Relaxed surfaces of AcRuSi (P4/nmm)

Miller indices refer to the conventional cell with roughly a = 4.3 Å, c = 7.5 Å. A slab's termination, or an adsorbate's site, needn't be the most stable one. Unless it was free, the lattice is the bulk crystal's, which may come from another functional.

A (001) slab (4 Ac, 4 Ru and 4 Si atoms), relaxed in r2SCAN:
12
Lattice="4.2743 0 0 0 4.2743 0 0 0 28.4118" pbc="T T F"
Ac 3.206 3.206 7.962
Si 1.069 1.069 9.172
Ru 3.206 1.069 10.299
Ru 1.069 3.206 10.299
Si 3.206 3.206 11.439
Ac 1.069 1.069 12.724
Ac 3.206 3.206 15.687
Si 1.069 1.069 16.973
Ru 3.206 1.069 18.113
Ru 1.069 3.206 18.113
Si 3.206 3.206 19.24
Ac 1.069 1.069 20.45
